Relaxed structures: P2/c ScTaO4(010) on P42/mcm AgTaF6(001)

2 cells of ScTaO4(010) on 2 of AgTaF6(001), with [100] along [100]; the film is strained by +3.4% and −3.3% in the plane and −0.4% along its normal. The learned potential PET-MAD placed the film on the substrate, for up to three pairs of terminations. DFT then relaxed up to 6 Å on each side of the interface, with the rest of the substrate held and the rest of the film rigid, and the same atoms of each slab alone.

The interface (8 Ag, 48 F, 64 O, 16 Sc and 24 Ta atoms), relaxed in r2SCAN+rVV10:
160
Lattice="4.9509 0 0 0 9.9017 0 0 0 53.76" pbc="T T F"
F 3.444 8.215 7.041
F 1.515 1.601 7.068
F 3.377 3.413 7.146
F 1.556 6.421 7.137
Ag 4.938 9.872 7.08
Ta 2.377 2.606 8.497
Ta 2.572 7.228 8.477
F 1.014 3.895 8.573
F 3.929 5.933 8.556
F 1.297 8.677 8.639
F 3.671 1.172 8.665
F 1.346 1.55 9.737
F 3.621 8.28 9.707
F 3.324 3.495 9.875
F 1.631 6.356 9.869
Ag 4.936 4.941 10.857
Ag 4.923 9.88 10.886
F 3.435 1.516 11.85
F 1.516 3.435 11.85
F 3.435 6.466 11.85
F 1.516 8.386 11.85
F 1.121 1.121 13.189
Ta 2.475 2.475 13.189
F 3.829 3.829 13.189
F 1.121 6.072 13.189
Ta 2.475 7.426 13.189
F 3.829 8.78 13.189
F 3.435 1.516 14.528
F 1.516 3.435 14.528
F 3.435 6.466 14.528
F 1.516 8.386 14.528
Ag 0 0 15.508
Ag 0 4.951 15.508
F 1.516 1.516 16.488
F 3.435 3.435 16.488
F 1.516 6.466 16.488
F 3.435 8.386 16.488
F 3.829 1.121 17.828
Ta 2.475 2.475 17.828
F 1.121 3.829 17.828
F 3.829 6.072 17.828
Ta 2.475 7.426 17.828
F 1.121 8.78 17.828
F 1.545 1.507 19.172
F 3.401 3.46 19.17
F 1.569 6.444 19.188
F 3.437 8.381 19.16
Ag 4.879 0.073 20.123
Ag 4.869 5.039 20.184
F 3.449 1.661 21.12
F 1.45 8.408 21.055
F 1.105 3.222 21.314
F 3.774 6.839 21.403
F 3.347 4.014 22.172
F 1.497 6.072 22.186
F 1.272 0.867 22.385
F 3.57 9.216 22.397
Ta 2.366 2.387 22.49
Ta 2.457 7.71 22.496
Ag 4.871 5.071 23.678
F 3.665 1.92 23.816
F 1.127 8.209 23.771
F 1.298 3.114 23.927
F 3.486 7.018 23.983
O 1.168 0.962 25.388
O 3.609 4.17 25.381
O 1.168 5.984 25.381
O 3.618 9.194 25.394
Sc 4.88 2.515 25.823
Sc 4.846 7.632 25.829
Ta 2.39 0.126 26.493
Ta 2.388 5.076 26.488
O 1.282 3.498 26.944
O 3.485 1.708 26.985
O 3.493 6.655 26.951
O 1.295 8.447 26.983
O 1.318 1.038 28.161
O 3.434 4.187 28.152
O 1.338 5.969 28.151
O 3.457 9.117 28.164
Ta 2.387 2.604 28.627
Ta 2.389 7.549 28.628
Sc 4.863 5.078 29.345
Sc 4.864 0.127 29.352
O 1.081 3.387 29.749
O 3.686 1.825 29.754
O 3.694 6.769 29.752
O 1.089 8.331 29.754
O 1.089 0.908 31.02
O 3.69 4.3 31.024
O 1.089 5.859 31.02
O 3.69 9.251 31.024
Sc 4.862 2.603 31.421
Sc 4.862 7.554 31.421
Ta 2.387 0.127 32.158
Ta 2.387 5.078 32.158
O 3.458 1.7 32.638
O 1.321 3.502 32.637
O 3.458 6.651 32.638
O 1.321 8.453 32.637
O 1.317 1.029 33.79
O 3.456 4.177 33.794
O 1.317 5.98 33.79
O 3.456 9.128 33.794
Ta 2.386 2.602 34.27
Ta 2.386 7.553 34.27
Sc 4.861 0.129 35.008
Sc 4.861 5.08 35.008
O 3.689 1.823 35.406
O 1.088 3.384 35.407
O 3.689 6.774 35.406
O 1.088 8.335 35.407
O 1.089 0.908 36.675
O 3.69 4.3 36.679
O 1.089 5.859 36.675
O 3.69 9.251 36.679
Sc 4.862 2.603 37.076
Sc 4.862 7.554 37.076
Ta 2.387 0.127 37.813
Ta 2.387 5.078 37.813
O 3.458 1.7 38.293
O 1.321 3.502 38.292
O 3.458 6.651 38.293
O 1.321 8.453 38.292
O 1.317 1.029 39.445
O 3.456 4.177 39.449
O 1.317 5.98 39.445
O 3.456 9.128 39.449
Ta 2.386 2.602 39.925
Ta 2.386 7.553 39.925
Sc 4.861 0.129 40.663
Sc 4.861 5.08 40.663
O 3.689 1.823 41.061
O 1.088 3.384 41.062
O 3.689 6.774 41.061
O 1.088 8.335 41.062
O 1.091 0.918 42.307
O 3.688 4.29 42.312
O 1.091 5.869 42.307
O 3.688 9.24 42.312
Sc 4.863 2.602 42.742
Sc 4.863 7.553 42.742
Ta 2.387 0.128 43.425
Ta 2.387 5.079 43.425
O 3.466 1.671 43.939
O 1.309 3.533 43.938
O 3.466 6.622 43.939
O 1.309 8.483 43.938
O 1.28 1.075 45.065
O 3.486 4.135 45.072
O 1.28 6.026 45.065
O 3.486 9.086 45.072
Ta 2.38 2.606 45.635
Ta 2.38 7.556 45.635
Sc 4.857 0.134 46.107
Sc 4.857 5.085 46.107
O 3.567 1.639 46.705
O 1.19 3.571 46.702
O 3.567 6.589 46.705
O 1.19 8.521 46.702

The strained slab of P2/c ScTaO4(010) alone (64 O, 16 Sc and 16 Ta atoms), relaxed in r2SCAN+rVV10:
96
Lattice="4.9509 0 0 0 9.9017 0 0 0 34.56" pbc="T T F"
O 1.199 1.088 6.614
O 3.582 4.127 6.614
O 1.199 6.039 6.614
O 3.582 9.078 6.614
Sc 4.866 2.607 7.19
Sc 4.866 7.558 7.19
Ta 2.39 0.132 7.684
Ta 2.39 5.083 7.684
O 3.493 1.672 8.241
O 1.286 3.544 8.241
O 3.493 6.622 8.241
O 1.286 8.495 8.241
O 1.315 1.056 9.381
O 3.464 4.16 9.382
O 1.315 6.007 9.381
O 3.464 9.111 9.382
Ta 2.39 2.607 9.884
Ta 2.39 7.558 9.884
Sc 4.866 0.131 10.579
Sc 4.866 5.082 10.579
O 3.691 1.82 11.002
O 1.091 3.395 11.003
O 3.691 6.771 11.002
O 1.091 8.345 11.003
O 1.092 0.912 12.259
O 3.693 4.304 12.262
O 1.092 5.862 12.259
O 3.693 9.255 12.262
Sc 4.865 2.607 12.66
Sc 4.865 7.557 12.66
Ta 2.39 0.131 13.396
Ta 2.39 5.082 13.396
O 3.461 1.704 13.876
O 1.324 3.506 13.875
O 3.461 6.655 13.876
O 1.324 8.457 13.875
O 1.32 1.033 15.028
O 3.459 4.181 15.032
O 1.32 5.984 15.028
O 3.459 9.132 15.032
Ta 2.389 2.606 15.509
Ta 2.389 7.557 15.509
Sc 4.864 0.132 16.246
Sc 4.864 5.083 16.246
O 3.692 1.827 16.644
O 1.091 3.388 16.645
O 3.692 6.778 16.644
O 1.091 8.339 16.645
O 1.092 0.912 17.914
O 3.693 4.304 17.917
O 1.092 5.862 17.914
O 3.693 9.255 17.917
Sc 4.865 2.607 18.315
Sc 4.865 7.557 18.315
Ta 2.39 0.131 19.051
Ta 2.39 5.082 19.051
O 3.461 1.704 19.531
O 1.324 3.506 19.53
O 3.461 6.655 19.531
O 1.324 8.457 19.53
O 1.32 1.033 20.683
O 3.459 4.181 20.687
O 1.32 5.984 20.683
O 3.459 9.132 20.687
Ta 2.389 2.606 21.164
Ta 2.389 7.557 21.164
Sc 4.864 0.132 21.901
Sc 4.864 5.083 21.901
O 3.692 1.827 22.299
O 1.091 3.388 22.3
O 3.692 6.778 22.299
O 1.091 8.339 22.3
O 1.094 0.922 23.546
O 1.094 5.873 23.546
O 3.691 4.293 23.55
O 3.691 9.244 23.55
Sc 4.866 2.606 23.98
Sc 4.866 7.557 23.98
Ta 2.39 0.132 24.663
Ta 2.39 5.083 24.663
O 3.469 1.675 25.177
O 1.312 3.536 25.177
O 3.469 6.626 25.177
O 1.312 8.487 25.177
O 1.283 1.079 26.303
O 3.488 4.139 26.31
O 1.283 6.03 26.303
O 3.488 9.089 26.31
Ta 2.383 2.609 26.873
Ta 2.383 7.56 26.873
Sc 4.86 0.138 27.345
Sc 4.86 5.089 27.345
O 3.57 1.642 27.943
O 1.192 3.574 27.94
O 3.57 6.593 27.943
O 1.192 8.525 27.94
